Relaxed structures: P63/mmc Ti3SiC2(0001) on P21/c LaTaO4(001)

10 cells of Ti3SiC2(0001) on 2 of LaTaO4(001), with [1-100] along [010]; the film is strained by +4.7% and −0.6% in the plane and −1.5% along its normal. The learned potential PET-MAD placed the film on the substrate, for up to three pairs of terminations. DFT then relaxed up to 6 Å on each side of the interface, with the rest of the substrate held and the rest of the film rigid, and the same atoms of each slab alone.

The interface (40 C, 20 La, 80 O, 20 Si, 20 Ta and 60 Ti atoms), relaxed in r2SCAN+rVV10:
240
Lattice="5.5612 0 0 0 15.2348 0 0 0 50.4" pbc="T T F"
O 4.674 6.213 7.575
O 4.674 13.83 7.575
La 1.226 5.047 7.953
La 1.226 12.664 7.953
O 2.657 2.759 8.135
O 2.657 10.376 8.135
O 0.158 3.07 8.435
O 0.158 10.687 8.435
O 2.252 7.516 8.512
O 2.252 15.133 8.512
Ta 1.396 1.602 8.869
Ta 1.396 9.219 8.869
Ta 4.119 6.748 9.251
Ta 4.119 14.365 9.251
O 5.136 0.768 9.376
O 5.136 8.386 9.376
O 2.813 5.225 9.641
O 2.813 12.843 9.641
O 5.516 5.518 9.896
O 5.516 13.135 9.896
La 4.088 3.267 10.126
La 4.088 10.884 10.126
O 1.989 1.871 10.607
O 1.989 9.489 10.607
O 3.739 7.113 11.391
O 3.739 14.73 11.391
La 1.544 5.932 11.693
La 1.544 13.55 11.693
O 0.052 3.439 11.98
O 0.052 11.057 11.98
O 2.677 3.899 12.244
O 2.677 11.516 12.244
O 0.508 0.638 12.574
Ta 1.48 2.319 12.56
O 0.508 8.255 12.574
Ta 1.48 9.936 12.56
O 3.252 1.579 13.183
O 3.252 9.197 13.183
Ta 4.26 7.521 13.253
Ta 4.26 15.139 13.253
O 5.469 5.933 13.497
O 5.469 13.55 13.497
O 2.836 6.33 13.736
O 2.836 13.948 13.736
La 4.29 3.959 14.048
La 4.29 11.577 14.048
O 0.921 2.684 14.385
O 0.921 10.301 14.385
O 4.64 0.298 15.179
O 4.64 7.916 15.179
La 1.271 6.64 15.517
La 1.271 14.258 15.517
O 2.725 4.269 15.828
O 2.725 11.887 15.828
O 0.092 4.666 16.067
O 0.092 12.284 16.067
Ta 1.301 3.078 16.311
Ta 1.301 10.696 16.311
O 2.31 1.403 16.381
O 2.31 9.02 16.381
O 5.09 2.352 17.005
O 5.09 9.969 17.005
Ta 4.082 0.676 17.075
Ta 4.082 8.294 17.075
O 2.873 6.706 17.319
O 2.873 14.323 17.319
O 5.506 7.103 17.558
O 5.506 14.72 17.558
La 4.052 4.732 17.87
La 4.052 12.349 17.87
O 1.86 3.456 18.208
O 1.86 11.074 18.208
O 3.702 1.071 19.001
O 3.702 8.688 19.001
La 1.509 7.413 19.339
La 1.509 15.03 19.339
O 0.056 5.042 19.65
O 0.056 12.659 19.65
O 2.689 5.439 19.89
O 2.689 13.056 19.89
Ta 1.479 3.851 20.133
Ta 1.479 11.468 20.133
O 0.471 2.175 20.204
O 0.471 9.793 20.204
O 3.255 3.142 20.839
O 3.299 10.761 20.81
Ta 4.255 1.455 20.944
Ta 4.233 9.068 20.943
O 5.452 7.475 21.097
O 5.462 15.119 21.174
O 2.798 0.322 21.425
O 2.754 7.925 21.369
La 4.335 5.469 21.577
La 4.322 13.077 21.64
O 0.852 4.128 22.031
O 0.975 11.925 21.993
O 4.669 1.849 22.897
O 4.577 9.231 22.914
La 1.195 8.333 23.081
La 1.235 0.594 23.229
O 2.667 5.758 23.218
O 2.295 10.519 23.539
O 2.716 13.548 23.488
O 0.112 6.189 23.614
O 0.139 13.811 23.595
Ta 1.321 4.586 23.915
Ta 1.369 12.174 24.02
O 2.345 2.94 24.098
O 5.207 11.385 24.5
Ta 4.102 2.253 24.91
La 3.899 6.642 24.942
Ta 3.648 10.179 24.888
O 5.23 3.877 25.022
O 2.481 8.485 25.234
La 4.152 13.767 25.179
O 5.427 0.854 25.332
O 1.961 5.258 25.653
O 2.851 0.883 25.761
O 4.935 8.752 25.964
O 1.473 13.197 26.029
Ti 5.185 4.066 27.24
Ti 2.566 11.727 27.25
Ti 2.559 8.767 27.325
Ti 5.262 1.036 27.362
Ti 2.607 2.457 27.359
Ti 5.258 10.154 27.393
Ti 2.458 14.797 27.404
Ti 2.487 5.553 27.466
Ti 5.324 7.251 27.475
Ti 5.516 13.177 27.459
C 0.664 2.576 28.293
C 3.487 13.251 28.328
C 3.451 4.049 28.414
C 0.655 5.605 28.388
C 3.462 7.181 28.359
C 0.736 11.686 28.439
C 0.695 14.776 28.446
C 3.476 1.036 28.489
C 0.734 8.701 28.453
C 3.486 10.194 28.471
Ti 1.609 1.052 29.721
Ti 4.385 2.566 29.724
Ti 1.582 4.075 29.694
Ti 4.394 5.606 29.719
Ti 1.624 7.154 29.715
Ti 1.643 10.205 29.717
Ti 4.393 11.713 29.713
Ti 1.651 13.227 29.735
Ti 4.394 14.75 29.715
Ti 4.377 8.686 29.752
C 5.316 1.047 30.975
C 2.529 2.571 30.973
C 5.313 4.094 30.961
C 2.534 5.615 30.962
C 5.315 7.141 30.972
C 2.537 8.665 30.983
C 5.325 10.193 30.981
C 2.552 11.715 30.974
C 5.325 13.234 30.977
C 2.539 14.761 30.979
Ti 3.469 1.047 32.061
Ti 0.689 2.571 32.061
Ti 3.469 4.094 32.061
Ti 0.689 5.618 32.061
Ti 3.469 7.141 32.061
Ti 0.689 8.665 32.061
Ti 3.469 10.188 32.061
Ti 0.689 11.712 32.061
Ti 3.469 13.235 32.061
Ti 0.689 14.759 32.061
Si 1.651 1.046 34.055
Si 4.432 2.57 34.055
Si 1.651 4.093 34.055
Si 4.432 5.617 34.055
Si 1.651 7.14 34.055
Si 4.432 8.664 34.055
Si 1.651 10.187 34.055
Si 4.432 11.71 34.055
Si 1.651 13.234 34.055
Si 4.432 14.757 34.055
Ti 3.467 1.046 36.049
Ti 0.686 2.569 36.049
Ti 3.467 4.093 36.049
Ti 0.686 5.616 36.049
Ti 3.467 7.14 36.049
Ti 0.686 8.663 36.049
Ti 3.467 10.187 36.049
Ti 0.686 11.71 36.049
Ti 3.467 13.234 36.049
Ti 0.686 14.757 36.049
C 5.318 1.046 37.137
C 2.537 2.57 37.137
C 5.318 4.093 37.137
C 2.537 5.617 37.137
C 5.318 7.14 37.137
C 2.537 8.663 37.137
C 5.318 10.187 37.137
C 2.537 11.71 37.137
C 5.318 13.234 37.137
C 2.537 14.757 37.137
Ti 1.613 1.047 38.411
Ti 4.393 2.571 38.411
Ti 1.613 4.094 38.411
Ti 4.393 5.618 38.411
Ti 1.613 7.141 38.411
Ti 4.393 8.665 38.411
Ti 1.613 10.188 38.411
Ti 4.393 11.712 38.411
Ti 1.613 13.235 38.411
Ti 4.393 14.759 38.411
C 3.468 1.046 39.679
C 0.688 2.569 39.679
C 3.468 4.093 39.679
C 0.688 5.616 39.679
C 3.468 7.139 39.679
C 0.688 8.663 39.679
C 3.468 10.186 39.679
C 0.688 11.71 39.679
C 3.468 13.233 39.679
C 0.688 14.757 39.679
Ti 5.322 1.047 40.769
Ti 2.541 2.57 40.769
Ti 5.322 4.094 40.769
Ti 2.541 5.617 40.769
Ti 5.322 7.141 40.769
Ti 2.541 8.664 40.769
Ti 5.322 10.188 40.769
Ti 2.541 11.711 40.769
Ti 5.322 13.235 40.769
Ti 2.541 14.758 40.769
Si 1.593 1.059 42.898
Si 4.374 2.583 42.898
Si 1.593 4.106 42.898
Si 4.374 5.63 42.898
Si 1.593 7.153 42.898
Si 4.374 8.676 42.898
Si 1.593 10.2 42.898
Si 4.374 11.723 42.898
Si 1.593 13.247 42.898
Si 4.374 14.77 42.898

The strained slab of P63/mmc Ti3SiC2(0001) alone (40 C, 20 Si and 60 Ti atoms), relaxed in r2SCAN+rVV10:
120
Lattice="5.5612 0 0 0 15.2348 0 0 0 28.8" pbc="T T F"
Ti 5.373 1.057 6.631
Ti 2.593 2.581 6.631
Ti 5.373 4.104 6.631
Ti 2.593 5.628 6.631
Ti 5.373 7.151 6.631
Ti 2.593 8.675 6.631
Ti 5.373 10.198 6.631
Ti 2.593 11.722 6.631
Ti 5.373 13.245 6.631
Ti 2.593 14.769 6.631
C 3.532 1.057 7.621
C 0.752 2.581 7.621
C 3.532 4.104 7.621
C 0.752 5.628 7.621
C 3.532 7.151 7.621
C 0.752 8.675 7.621
C 3.532 10.198 7.621
C 0.752 11.722 7.621
C 3.532 13.245 7.621
C 0.752 14.769 7.621
Ti 1.669 1.057 8.957
Ti 4.449 2.581 8.957
Ti 1.669 4.104 8.957
Ti 4.449 5.628 8.957
Ti 1.669 7.151 8.957
Ti 4.449 8.675 8.957
Ti 1.669 10.198 8.957
Ti 4.449 11.722 8.957
Ti 1.669 13.245 8.957
Ti 4.449 14.769 8.957
C 5.371 1.057 10.209
C 2.59 2.581 10.209
C 5.371 4.104 10.209
C 2.59 5.628 10.209
C 5.371 7.151 10.209
C 2.59 8.675 10.209
C 5.371 10.198 10.209
C 2.59 11.722 10.209
C 5.371 13.245 10.209
C 2.59 14.769 10.209
Ti 3.521 1.058 11.292
Ti 0.741 2.581 11.292
Ti 3.521 4.104 11.292
Ti 0.741 5.628 11.292
Ti 3.521 7.151 11.292
Ti 0.741 8.675 11.292
Ti 3.521 10.198 11.292
Ti 0.741 11.722 11.292
Ti 3.521 13.245 11.292
Ti 0.741 14.769 11.292
Si 1.704 1.056 13.287
Si 4.484 2.58 13.287
Si 1.704 4.103 13.287
Si 4.484 5.627 13.287
Si 1.704 7.15 13.287
Si 4.484 8.674 13.287
Si 1.704 10.197 13.287
Si 4.484 11.721 13.287
Si 1.704 13.244 13.287
Si 4.484 14.768 13.287
Ti 3.519 1.056 15.281
Ti 0.739 2.579 15.281
Ti 3.519 4.103 15.281
Ti 0.739 5.626 15.281
Ti 3.519 7.15 15.281
Ti 0.739 8.673 15.281
Ti 3.519 10.197 15.281
Ti 0.739 11.72 15.281
Ti 3.519 13.244 15.281
Ti 0.739 14.767 15.281
C 5.37 1.056 16.368
C 2.589 2.58 16.368
C 5.37 4.103 16.368
C 2.589 5.627 16.368
C 5.37 7.15 16.368
C 2.589 8.674 16.368
C 5.37 10.197 16.368
C 2.589 11.72 16.368
C 5.37 13.244 16.368
C 2.589 14.768 16.368
Ti 1.665 1.057 17.643
Ti 4.445 2.581 17.643
Ti 1.665 4.104 17.643
Ti 4.445 5.628 17.643
Ti 1.665 7.151 17.643
Ti 4.445 8.675 17.643
Ti 1.665 10.198 17.643
Ti 4.445 11.722 17.643
Ti 1.665 13.245 17.643
Ti 4.445 14.769 17.643
C 3.521 1.056 18.91
C 0.74 2.579 18.91
C 3.521 4.103 18.91
C 0.74 5.626 18.91
C 3.521 7.149 18.91
C 0.74 8.673 18.91
C 3.521 10.197 18.91
C 0.74 11.72 18.91
C 3.521 13.244 18.91
C 0.74 14.767 18.91
Ti 5.374 1.057 20
Ti 2.593 2.58 20
Ti 5.374 4.104 20
Ti 2.593 5.627 20
Ti 5.374 7.151 20
Ti 2.593 8.674 20
Ti 5.374 10.198 20
Ti 2.593 11.721 20
Ti 5.374 13.245 20
Ti 2.593 14.768 20
Si 1.645 1.069 22.13
Si 4.426 2.593 22.13
Si 1.645 4.116 22.13
Si 4.426 5.64 22.13
Si 1.645 7.163 22.13
Si 4.426 8.687 22.13
Si 1.645 10.21 22.13
Si 4.426 11.733 22.13
Si 1.645 13.257 22.13
Si 4.426 14.78 22.13

The interface (40 C, 20 La, 80 O, 20 Si, 20 Ta and 60 Ti atoms), relaxed in r2SCAN+rVV10:
240
Lattice="5.5612 0 0 0 15.2348 0 0 0 50.4" pbc="T T F"
O 4.674 6.213 7.433
O 4.674 13.83 7.433
La 1.226 5.047 7.811
La 1.226 12.664 7.811
O 2.657 2.759 7.993
O 2.657 10.376 7.993
O 0.158 3.07 8.292
O 0.158 10.687 8.292
O 2.252 7.516 8.37
O 2.252 15.133 8.37
Ta 1.396 1.602 8.726
Ta 1.396 9.219 8.726
Ta 4.119 6.748 9.109
Ta 4.119 14.365 9.109
O 5.136 0.768 9.234
O 5.136 8.386 9.234
O 2.813 5.225 9.499
O 2.813 12.843 9.499
O 5.516 5.518 9.754
O 5.516 13.135 9.754
La 4.088 3.267 9.984
La 4.088 10.884 9.984
O 1.989 1.871 10.464
O 1.989 9.489 10.464
O 3.739 7.113 11.249
O 3.739 14.73 11.249
La 1.544 5.932 11.551
La 1.544 13.55 11.551
O 0.052 3.439 11.838
O 0.052 11.057 11.838
O 2.677 3.899 12.102
O 2.677 11.516 12.102
O 0.508 0.638 12.432
Ta 1.48 2.319 12.417
O 0.508 8.255 12.432
Ta 1.48 9.936 12.417
O 3.252 1.579 13.041
O 3.252 9.197 13.041
Ta 4.26 7.521 13.111
Ta 4.26 15.139 13.111
O 5.469 5.933 13.354
O 5.469 13.55 13.354
O 2.836 6.33 13.594
O 2.836 13.948 13.594
La 4.29 3.959 13.905
La 4.29 11.577 13.905
O 0.921 2.684 14.243
O 0.921 10.301 14.243
O 4.64 0.298 15.036
O 4.64 7.916 15.036
La 1.271 6.64 15.374
La 1.271 14.258 15.374
O 2.725 4.269 15.686
O 2.725 11.887 15.686
O 0.092 4.666 15.925
O 0.092 12.284 15.925
O 2.31 1.403 16.239
Ta 1.301 3.078 16.169
O 2.31 9.02 16.239
Ta 1.301 10.696 16.169
Ta 4.082 0.676 16.933
O 5.09 2.352 16.863
Ta 4.082 8.294 16.933
O 5.09 9.969 16.863
O 2.873 6.706 17.177
O 2.873 14.323 17.177
O 5.506 7.103 17.416
O 5.506 14.72 17.416
La 4.052 4.732 17.728
La 4.052 12.349 17.728
O 1.86 3.456 18.065
O 1.86 11.074 18.065
O 3.702 1.071 18.859
O 3.702 8.688 18.859
La 1.509 7.413 19.196
La 1.509 15.03 19.196
O 0.056 5.042 19.508
O 0.056 12.659 19.508
O 2.689 5.439 19.747
O 2.689 13.056 19.747
Ta 1.479 3.851 19.991
Ta 1.479 11.468 19.991
O 0.471 2.175 20.061
O 0.471 9.793 20.061
Ta 4.27 1.447 20.744
O 3.244 3.127 20.667
O 3.25 10.733 20.682
Ta 4.261 9.058 20.76
O 5.466 7.472 21.012
O 5.469 15.097 20.975
O 2.865 0.255 21.244
O 2.85 7.875 21.269
La 4.272 13.129 21.546
La 4.271 5.498 21.564
O 0.91 4.238 21.901
O 0.941 11.827 21.903
O 4.717 1.929 22.629
O 4.685 9.503 22.682
La 1.302 0.541 23.046
La 1.271 8.127 23.102
O 2.699 13.477 23.349
O 2.663 5.816 23.412
O 0.032 13.804 23.473
O 0.054 6.15 23.585
O 2.374 2.951 23.737
Ta 1.286 4.51 23.825
Ta 1.295 12.226 23.797
O 2.412 10.709 23.997
Ta 4.138 2.139 24.507
O 5.136 3.875 24.62
Ta 4.184 9.762 24.577
O 5.16 11.491 24.582
O 2.927 0.682 24.767
O 2.925 8.302 24.779
O 5.488 0.94 24.919
O 5.488 8.53 25.032
La 4.016 6.349 25.295
La 4.131 14.007 25.264
O 1.685 13.039 25.723
O 2.044 4.747 25.812
Si 1.353 12.61 27.286
Si 4.034 2.268 27.444
Si 1.803 4.467 27.449
Si 5.496 0.323 27.642
Si 4.171 9.999 27.552
Si 1.622 10.248 27.63
Si 1.67 1.921 27.68
Si 1.843 7.879 27.696
Si 0.169 6.286 27.751
Si 4.605 12.307 27.772
Ti 2.772 0.238 29.625
Ti 2.718 6.263 29.585
Ti 2.811 12.302 29.62
Ti 0.014 13.849 29.647
Ti 2.759 3.224 29.667
Ti 5.553 4.727 29.708
Ti 0.009 7.814 29.736
Ti 2.763 9.282 29.748
Ti 0.017 1.703 29.764
Ti 5.548 10.82 29.754
C 3.715 4.747 30.716
C 3.707 7.747 30.746
C 3.713 13.883 30.697
C 0.962 0.165 30.77
C 3.689 1.678 30.765
C 0.932 3.236 30.795
C 0.918 6.251 30.786
C 0.921 9.303 30.829
C 3.702 10.829 30.798
C 0.945 12.348 30.761
Ti 4.627 0.151 32.033
Ti 1.848 4.741 32.036
Ti 4.616 6.256 32.038
Ti 4.625 12.365 32.042
Ti 1.867 13.874 32.006
Ti 1.861 1.688 32.054
Ti 4.625 3.218 32.055
Ti 1.847 7.763 32.051
Ti 4.627 9.301 32.072
Ti 1.858 10.833 32.057
C 2.77 0.163 33.315
C 5.551 1.687 33.315
C 2.77 3.21 33.315
C 5.551 4.734 33.315
C 2.77 6.257 33.315
C 5.551 7.781 33.315
C 2.77 9.304 33.315
C 5.551 10.828 33.315
C 2.77 12.351 33.315
C 5.551 13.875 33.315
Ti 0.919 0.163 34.402
Ti 3.7 1.687 34.402
Ti 0.919 3.21 34.402
Ti 3.7 4.734 34.402
Ti 0.919 6.257 34.402
Ti 3.7 7.781 34.402
Ti 0.919 9.304 34.402
Ti 3.7 10.828 34.402
Ti 0.919 12.351 34.402
Ti 3.7 13.874 34.402
Si 4.663 0.163 36.398
Si 1.882 1.687 36.398
Si 4.663 3.21 36.398
Si 1.882 4.734 36.398
Si 4.663 6.257 36.398
Si 1.882 7.781 36.398
Si 4.663 9.304 36.398
Si 1.882 10.828 36.398
Si 4.663 12.351 36.398
Si 1.882 13.874 36.398
Ti 0.917 0.166 38.392
Ti 3.697 1.689 38.392
Ti 0.917 3.213 38.392
Ti 3.697 4.736 38.392
Ti 0.917 6.26 38.392
Ti 3.697 7.783 38.392
Ti 0.917 9.307 38.392
Ti 3.697 10.83 38.392
Ti 0.917 12.354 38.392
Ti 3.697 13.877 38.392
C 2.769 0.164 39.472
C 5.55 1.688 39.472
C 2.769 3.211 39.472
C 5.55 4.735 39.472
C 2.769 6.258 39.472
C 5.55 7.782 39.472
C 2.769 9.305 39.472
C 5.55 10.829 39.472
C 2.769 12.352 39.472
C 5.55 13.875 39.472
Ti 4.621 0.165 40.728
Ti 1.841 1.688 40.728
Ti 4.621 3.212 40.728
Ti 1.841 4.735 40.728
Ti 4.621 6.259 40.728
Ti 1.841 7.782 40.728
Ti 4.621 9.306 40.728
Ti 1.841 10.829 40.728
Ti 4.621 12.352 40.728
Ti 1.841 13.876 40.728
C 0.916 0.163 42.05
C 3.697 1.687 42.05
C 0.916 3.21 42.05
C 3.697 4.734 42.05
C 0.916 6.257 42.05
C 3.697 7.78 42.05
C 0.916 9.304 42.05
C 3.697 10.827 42.05
C 0.916 12.351 42.05
C 3.697 13.874 42.05
Ti 2.753 0.163 43.015
Ti 5.534 1.687 43.015
Ti 2.753 3.21 43.015
Ti 5.534 4.734 43.015
Ti 2.753 6.257 43.015
Ti 5.534 7.781 43.015
Ti 2.753 9.304 43.015
Ti 5.534 10.828 43.015
Ti 2.753 12.351 43.015
Ti 5.534 13.875 43.015

The strained slab of P63/mmc Ti3SiC2(0001) alone (40 C, 20 Si and 60 Ti atoms), relaxed in r2SCAN+rVV10:
120
Lattice="5.5612 0 0 0 15.2348 0 0 0 28.8" pbc="T T F"
Si 1.134 3.725 6.633
Si 3.91 7.247 6.632
Si 3.916 11.342 6.634
Si 1.131 14.865 6.632
Si 2.273 1.676 6.663
Si 5.053 9.293 6.663
Si 4.507 0.485 6.872
Si 4.51 2.873 6.873
Si 1.726 8.104 6.871
Si 1.73 10.492 6.873
Ti 2.827 0.181 8.842
Ti 0.099 1.677 8.848
Ti 2.828 3.173 8.841
Ti 5.558 4.66 8.788
Ti 2.777 6.311 8.788
Ti 0.046 7.798 8.842
Ti 2.879 9.294 8.848
Ti 0.048 10.79 8.841
Ti 2.778 12.278 8.788
Ti 5.558 13.928 8.788
C 3.722 4.737 9.84
C 0.942 6.234 9.84
C 0.942 12.355 9.84
C 3.722 13.851 9.84
C 0.957 0.138 9.926
C 3.747 1.677 9.943
C 0.957 3.216 9.926
C 3.737 7.755 9.926
C 0.967 9.294 9.943
C 3.738 10.834 9.926
Ti 4.659 0.155 11.177
Ti 1.882 1.677 11.184
Ti 4.659 3.199 11.177
Ti 1.875 4.733 11.153
Ti 4.656 6.238 11.153
Ti 1.878 7.772 11.177
Ti 4.663 9.294 11.184
Ti 1.879 10.816 11.177
Ti 4.656 12.351 11.153
Ti 1.875 13.855 11.153
C 2.798 0.153 12.439
C 0.017 1.677 12.439
C 2.798 3.2 12.439
C 0.017 4.724 12.439
C 2.798 6.247 12.439
C 0.017 7.771 12.439
C 2.798 9.294 12.439
C 0.017 10.818 12.439
C 2.798 12.341 12.439
C 0.017 13.865 12.439
Ti 0.947 0.153 13.527
Ti 3.728 1.677 13.527
Ti 0.947 3.2 13.527
Ti 3.728 4.724 13.527
Ti 0.947 6.247 13.527
Ti 3.728 7.771 13.527
Ti 0.947 9.294 13.527
Ti 3.728 10.818 13.527
Ti 0.947 12.341 13.527
Ti 3.728 13.865 13.527
Si 4.691 0.153 15.522
Si 1.91 1.677 15.522
Si 4.691 3.2 15.522
Si 1.91 4.724 15.522
Si 4.691 6.247 15.522
Si 1.91 7.771 15.522
Si 4.691 9.294 15.522
Si 1.91 10.818 15.522
Si 4.691 12.341 15.522
Si 1.91 13.865 15.522
Ti 0.945 0.156 17.517
Ti 3.725 1.679 17.517
Ti 0.945 3.203 17.517
Ti 3.725 4.726 17.517
Ti 0.945 6.25 17.517
Ti 3.725 7.773 17.517
Ti 0.945 9.297 17.517
Ti 3.725 10.82 17.517
Ti 0.945 12.344 17.517
Ti 3.725 13.867 17.517
C 2.797 0.154 18.597
C 0.016 1.678 18.597
C 2.797 3.201 18.597
C 0.016 4.725 18.597
C 2.797 6.248 18.597
C 0.016 7.772 18.597
C 2.797 9.295 18.597
C 0.016 10.819 18.597
C 2.797 12.342 18.597
C 0.016 13.866 18.597
Ti 4.649 0.155 19.852
Ti 1.868 1.678 19.852
Ti 4.649 3.202 19.852
Ti 1.868 4.725 19.852
Ti 4.649 6.249 19.852
Ti 1.868 7.772 19.852
Ti 4.649 9.296 19.852
Ti 1.868 10.819 19.852
Ti 4.649 12.343 19.852
Ti 1.868 13.866 19.852
C 0.944 0.153 21.175
C 3.725 1.677 21.175
C 0.944 3.2 21.175
C 3.725 4.724 21.175
C 0.944 6.247 21.175
C 3.725 7.771 21.175
C 0.944 9.294 21.175
C 3.725 10.818 21.175
C 0.944 12.341 21.175
C 3.725 13.864 21.175
Ti 2.781 0.153 22.139
Ti 0 1.677 22.139
Ti 2.781 3.2 22.139
Ti 0 4.724 22.139
Ti 2.781 6.247 22.139
Ti 0 7.771 22.139
Ti 2.781 9.294 22.139
Ti 0 10.818 22.139
Ti 2.781 12.341 22.139
Ti 0 13.865 22.139
